Relaxed point defects in Zr6RuSb2 (P-62m)

Each is one defect in a periodic cell, named by the atoms that it adds and removes. Nearby atoms may have rearranged, and its site needn't be the most stable one. Unless it was free, the lattice is the bulk crystal's, which may come from another functional.

One Sb vacancy (Ru6Sb11Zr36), relaxed in r2SCAN:
53
Lattice="3.9372 -6.8194 7.2975 -7.8744 0 7.2975 -3.9372 -6.8194 -7.2975" pbc="T T T"
Ru -3.982 -6.757 -5.539
Zr -4.901 -8.476 -3.657
Zr -2.001 -6.817 -3.652
Zr -4.881 -5.152 -3.627
Zr -2.415 -9.584 -1.83
Ru -3.883 -6.863 -1.754
Zr -7.124 -6.838 -1.802
Zr -2.338 -4.054 -1.84
Zr -0.973 -11.861 -0.009
Sb -7.874 -9.093 0.032
Zr -4.913 -8.525 0.031
Zr -1.912 -6.866 -0.009
Zr -9.846 -6.811 0.031
Zr -4.888 -5.132 -0.012
Sb -7.844 -4.554 0.002
Sb -0.008 -4.516 0.002
Zr -0.986 -1.667 -0.012
Zr -6.288 -10.879 1.846
Zr -2.398 -9.6 1.833
Zr -7.12 -6.826 1.846
Ru -3.861 -6.812 1.759
Zr 0.759 -6.762 1.833
Zr -2.346 -4.065 1.81
Zr -6.284 -2.755 1.81
Sb 0 -9.093 3.543
Zr -4.903 -8.498 3.646
Zr -4.89 -5.157 3.64
Sb -3.937 -2.273 3.644
Sb -3.929 -11.389 3.652
Zr -2.022 -6.836 3.67
Sb -7.859 -4.528 3.652
Sb -0.024 -4.542 3.652
Sb -7.874 -9.093 3.773
Zr -6.241 -10.938 5.468
Zr -2.342 -9.587 5.457
Zr -7.093 -6.756 5.468
Ru -4.002 -6.845 5.543
Zr 0.743 -6.817 5.457
Zr -2.36 -4.05 5.496
Zr -6.265 -2.751 5.496
Sb 0 -9.093 7.275
Zr -4.99 -8.55 7.289
Zr -2.001 -6.84 7.285
Zr -4.927 -5.122 7.329
Sb -0.022 -4.569 7.3
Zr -6.236 -10.915 9.13
Ru -3.969 -6.89 9.056
Zr 0.756 -6.819 9.107
Zr -6.277 -2.754 9.144
Zr -2.021 -6.826 10.938
Zr -4.908 -5.144 10.943
Zr -4.909 -8.47 10.968
Ru -3.927 -6.75 12.841
